Relaxed surfaces of YMnFeO4 (P4122)

Miller indices refer to the conventional cell with roughly a = 6.3 Å, c = 8.9 Å. A slab's termination, or an adsorbate's site, needn't be the most stable one. Unless it was free, the lattice is the bulk crystal's, which may come from another functional.

A (111) slab (12 Fe, 12 Mn, 48 O and 12 Y atoms), relaxed in r2SCAN with the first 32 atoms held:
84
Lattice="8.8598 0 0 4.4299 9.8617 0 0 0 26.8234" pbc="T T F"
Mn 5.427 2.372 11.212
O 7.644 2.447 11.171
O 3.321 2.435 11.258
Fe 2.166 0.94 11.608
O 7.751 9.307 11.958
O 12.074 9.295 12.045
Mn 9.857 9.37 12.004
O 10.076 4.328 12.117
Mn 3.433 4.34 12.201
O 5.539 4.265 12.178
Fe 4.43 7.861 12.554
O 7.793 6.363 12.973
Y 10.087 6.411 12.985
O 5.414 1.357 13.059
O 3.446 6.289 13.056
O 1.067 1.335 13.167
Y 7.632 1.373 13.199
Fe 6.694 4.876 13.587
Y 7.632 8.379 13.974
O 9.927 8.417 14.006
O 3.446 3.463 14.118
O 5.414 8.395 14.114
Y 10.087 3.341 14.189
O 7.793 3.389 14.2
Fe 4.43 1.891 14.62
Mn 3.433 5.412 14.972
O 5.539 5.487 14.996
O 3.214 0.457 15.129
O 10.076 5.424 15.057
Mn 0.997 0.382 15.17
O 7.751 0.445 15.216
Fe 11.026 8.812 15.566
O 7.903 1.347 7.969
O 2.872 1.459 8.133
Fe 6.334 2.196 8.208
Mn 0.924 1.589 8.254
O 9.994 6.311 8.334
O 6.3 6.363 8.292
Mn 8.211 6.441 8.482
Fe 4.133 0.285 8.859
Y 5.67 8.312 8.965
O 7.95 8.355 8.995
O 5.262 3.352 9.132
O 12.361 8.208 9.118
O 9.734 3.289 9.209
Y 3.013 3.411 9.247
Fe 11.127 6.869 9.65
Y 7.669 0.321 9.994
O 1.073 0.45 10.073
O 5.453 0.574 10.162
Y 5.698 5.3 10.152
O 3.407 5.361 10.199
O 7.955 5.464 10.2
Fe 8.839 3.853 10.736
O 5.674 7.411 11.037
Mn 7.818 7.425 11.079
O 9.943 7.509 11.057
O 3.316 7.299 15.927
Mn 5.419 7.352 15.933
O 7.584 7.387 16.006
Mn 7.715 2.31 16.088
O 9.819 2.264 16.073
O 5.662 2.356 16.06
Fe 8.83 5.965 16.469
O 3.342 4.447 16.944
O 5.465 9.163 16.917
Y 5.648 4.41 17.009
O 7.911 4.37 17.013
O 9.964 9.342 16.989
Y 7.661 9.38 17.321
Fe 2.133 2.975 17.437
O 5.309 6.508 17.546
O 3.387 1.675 17.744
O 9.791 6.582 17.924
Y 3.123 6.396 17.951
O 7.79 1.475 18.092
Fe 12.942 9.597 18.132
Y 5.461 1.393 18.35
Mn 8.081 3.334 18.658
O 9.849 3.419 18.812
O 6.201 3.418 18.908
Mn 10.002 8.271 18.872
O 11.955 8.317 19.025
O 8.734 9.572 19.278

A (001) slab (16 Fe, 16 Mn, 64 O and 16 Y atoms), relaxed in r2SCAN:
112
Lattice="8.8598 0 0 0 8.8598 0 0 0 32.9215" pbc="T T F"
Fe 5.998 0.737 8.68
O 3.454 0.985 8.685
Y 1.243 1.184 8.708
O 7.775 1.33 8.733
Y 5.641 5.562 8.708
O 5.29 7.853 8.712
O 5.648 3.321 8.772
O 7.808 5.558 8.763
O 3.497 6.038 8.77
Mn 3.339 7.884 8.846
O 0.865 3.254 8.921
Mn 7.781 3.519 8.858
O 1.392 7.814 8.903
Fe 4.378 2.334 9.817
Fe 0.049 6.701 9.786
O 5.536 1.093 10.824
O 1.164 1.161 10.94
O 3.195 3.407 10.894
Mn 1.012 3.466 10.893
O 5.517 5.622 10.917
Y 3.181 5.68 10.906
O 7.66 7.818 10.889
Y 7.786 1.253 11.049
O 7.735 3.456 10.964
O 0.978 5.559 11.037
Mn 5.487 7.791 10.969
O 3.402 7.896 10.971
Fe 6.582 4.443 12.068
Fe 2.213 8.854 12.077
Mn 5.46 0.993 13.146
Y 3.211 3.225 13.146
O 5.503 3.18 13.093
O 0.994 3.299 13.05
Mn 1.005 5.415 13.144
O 1.09 7.656 13.12
O 5.454 7.749 13.082
O 3.375 1.009 13.224
O 7.668 1.057 13.246
O 7.752 5.412 13.249
O 3.251 5.511 13.187
Y 7.669 7.616 13.15
Fe 0.034 2.177 14.282
Fe 4.449 6.599 14.254
O 5.56 0.985 15.291
O 1.25 1.068 15.319
O 1.133 5.409 15.272
O 5.66 5.494 15.307
Mn 3.457 1.003 15.354
O 3.383 3.223 15.401
Y 5.678 3.202 15.351
O 7.896 3.324 15.443
Mn 7.885 5.428 15.367
Y 1.248 7.628 15.365
O 7.813 7.638 15.409
O 3.467 7.753 15.431
Fe 2.288 4.433 16.462
Fe 6.718 8.857 16.46
O 3.466 1.106 17.479
O 7.813 1.207 17.521
O 7.897 5.537 17.49
O 3.383 5.652 17.512
Y 1.248 1.228 17.57
O 1.13 3.445 17.63
O 5.68 3.362 17.603
Mn 7.887 3.427 17.568
Y 5.678 5.662 17.556
O 1.23 7.796 17.614
Mn 3.455 7.861 17.555
O 5.563 7.881 17.649
Fe 4.464 2.253 18.64
Fe 0.019 6.691 18.668
O 3.238 3.373 19.676
O 7.804 3.421 19.697
O 7.681 7.779 19.734
O 3.322 7.878 19.673
O 1.073 1.25 19.829
Y 7.641 1.205 19.775
Mn 1.03 3.437 19.776
O 1.024 5.541 19.84
O 5.52 5.634 19.802
Y 3.239 5.674 19.771
Mn 5.435 7.875 19.777
O 5.424 1.13 19.871
Fe 6.643 4.436 20.844
Fe 2.152 8.847 20.854
Y 3.356 3.177 21.873
O 5.408 7.731 21.884
O 3.305 0.974 21.957
Mn 5.442 0.964 22.028
O 7.625 1.023 22.028
O 5.594 3.269 21.981
O 7.832 5.394 21.95
Mn 1.057 5.499 21.953
O 3.231 5.472 22.033
Y 7.611 7.61 22.016
O 1.087 7.668 22.005
O 1.106 3.337 22.098
Fe 8.808 2.096 23.105
Fe 4.479 6.589 23.136
O 5.295 1.176 24
O 5.822 5.476 24.018
Mn 3.351 0.911 24.064
O 1.218 1.109 24.149
Mn 7.769 5.406 24.076
O 3.345 3.1 24.189
Y 5.673 3.246 24.214
O 7.884 3.445 24.237
Fe 1.568 3.693 24.241
O 0.86 5.437 24.209
O 7.926 7.252 24.151
Y 1.211 7.727 24.213
O 3.378 7.732 24.158

A (100) slab (8 Fe, 8 Mn, 32 O and 8 Y atoms), relaxed in r2SCAN:
56
Lattice="6.2648 0 0 0 8.8108 0 0 0 28.0064" pbc="T T F"
O 4.523 2.769 7.837
O 4.594 6.395 8.035
Mn 4.565 4.637 8.09
Y 6.155 2.04 9.056
O 6.156 4.357 9.243
O 3.374 0.153 9.268
Mn 3.214 2.133 9.282
O 3.081 4.353 9.304
O 0.045 8.723 9.284
Fe 4.733 7.648 9.374
Fe 1.485 5.187 9.857
O 1.619 2.217 10.602
Y 1.742 8.703 10.675
O 4.747 2.145 10.759
Y 4.619 4.362 11.019
O 1.612 6.557 11.134
O 4.677 6.61 11.061
Fe 1.564 3.332 12.282
Fe 4.759 1.072 12.398
O 3.232 8.747 12.448
O 0.159 0.081 12.46
O 6.229 4.397 12.539
O 3.077 4.484 12.568
Mn 3.133 6.627 12.638
Y 6.239 6.682 12.728
O 1.684 2.16 13.818
Mn 1.77 0.077 13.878
O 4.599 2.311 13.851
Mn 4.495 4.482 14.128
O 4.581 6.565 14.188
O 1.665 6.716 14.155
Y 0.026 2.276 15.278
O 3.188 0.078 15.439
Mn 3.131 2.222 15.368
O 6.106 4.486 15.546
O 0.036 8.802 15.468
O 3.032 4.342 15.559
Fe 1.506 5.477 15.608
Fe 4.701 7.738 15.725
O 1.588 2.205 16.945
O 4.653 2.151 16.872
Y 1.646 8.767 16.988
O 1.518 6.55 17.247
Y 4.523 4.298 17.332
O 4.646 6.622 17.404
Fe 4.78 0.782 18.149
Fe 1.531 3.243 18.633
O 6.22 4.317 18.722
O 2.891 4.559 18.738
Mn 3.051 6.538 18.724
O 3.184 8.759 18.703
O 0.108 8.762 18.763
Y 0.11 6.445 18.95
Mn 1.7 0.231 19.916
O 1.671 1.99 19.971
O 1.742 7.175 20.17

A (101) slab (16 Fe, 16 Mn, 64 O and 16 Y atoms), relaxed in r2SCAN:
112
Lattice="10.811 0 0 0 12.5297 0 0 0 25.5115" pbc="T T F"
Y 3.455 7.995 7.676
Mn 8.893 10.833 7.755
Fe 7.097 7.84 8.581
O 10.627 10.935 8.64
O 2.754 6.341 8.666
O 5.217 7.7 8.677
Fe 1.949 4.601 8.827
O 7.989 6.245 8.829
O 8.186 9.363 8.793
Fe 1.69 10.841 8.752
O 8.137 12.292 8.859
O 0.13 4.689 8.95
Fe 7.31 1.466 9.086
O 5.513 1.608 9.135
O 2.387 12.483 9.1
O 8.486 2.908 9.205
O 2.71 9.269 9.154
O 2.803 3.006 9.349
O 5.14 4.448 9.344
O 0.3 8.103 9.268
O 5.293 10.663 9.298
O 0.25 1.886 9.421
Y 9.937 6.374 9.813
Y 7.216 4.526 9.975
Y 4.386 12.479 9.966
Y 10.054 0.084 10.078
Mn 10.118 3.325 10.163
Mn 9.996 9.493 10.187
Mn 1.904 1.64 10.272
Mn 4.467 3.021 10.312
Y 4.389 6.235 10.306
Mn 1.777 8.001 10.395
Y 7.173 10.719 10.363
Mn 4.379 9.419 10.532
O 9.137 4.684 11.265
O 3.526 1.611 11.382
O 0.956 6.524 11.352
O 8.95 7.934 11.36
O 9.177 10.961 11.422
O 1.026 0.236 11.518
O 9.004 1.423 11.539
O 6.109 3.098 11.477
O 0.779 3.388 11.475
O 6.308 6.156 11.461
O 3.389 7.913 11.462
O 0.931 9.622 11.454
O 6.19 12.395 11.524
O 6.134 9.199 11.588
O 3.566 4.713 11.73
O 3.571 10.977 11.662
Fe 7.135 1.492 11.877
Fe 1.743 4.897 12.13
Fe 7.195 7.737 12.136
Fe 1.8 11.098 12.267
Mn 5.434 4.679 12.703
Y 10.737 8.066 12.738
Y 10.805 1.801 12.774
Mn 5.297 10.944 12.809
Fe 8.93 4.833 13.244
Fe 3.536 1.472 13.375
Fe 8.988 11.162 13.381
Fe 3.596 7.757 13.634
O 7.16 4.712 13.85
O 7.165 10.978 13.782
O 4.597 2.934 13.923
O 7.342 1.648 14.05
O 4.541 6.131 13.987
O 9.705 6.501 13.994
O 1.727 7.688 13.972
O 4.622 9.363 14.035
O 9.952 9.653 14.037
O 9.799 3.357 14.058
O 1.554 4.697 14.089
O 7.205 7.875 14.129
O 4.423 12.42 14.05
O 9.775 0.259 14.159
O 1.781 1.669 14.151
O 1.594 10.949 14.246
Mn 6.352 3.154 14.979
Mn 8.954 1.736 15.117
Y 3.558 4.454 15.149
Mn 8.827 7.905 15.239
Mn 6.264 9.286 15.2
Y 6.342 12.5 15.206
Mn 0.735 3.228 15.324
Mn 0.613 9.59 15.349
Y 0.677 6.349 15.434
Y 6.345 6.214 15.545
Y 3.514 10.791 15.536
Y 0.794 0.109 15.699
O 10.481 8.151 16.091
O 10.431 1.838 16.243
O 5.438 4.398 16.214
O 7.928 9.271 16.163
O 5.591 10.713 16.167
O 2.245 9.173 16.307
O 8.02 3.005 16.357
O 8.344 6.218 16.411
Fe 3.421 7.731 16.426
O 5.218 7.873 16.376
O 10.6 10.954 16.561
O 2.544 3.098 16.718
O 2.593 6.027 16.653
Fe 8.782 10.866 16.684
O 2.742 12.509 16.682
O 7.977 0.076 16.846
O 5.514 1.435 16.834
Fe 9.041 4.576 16.76
Fe 3.634 1.575 16.931
O 0.103 4.67 16.872
Y 7.276 1.73 17.835
Mn 1.838 4.568 17.757
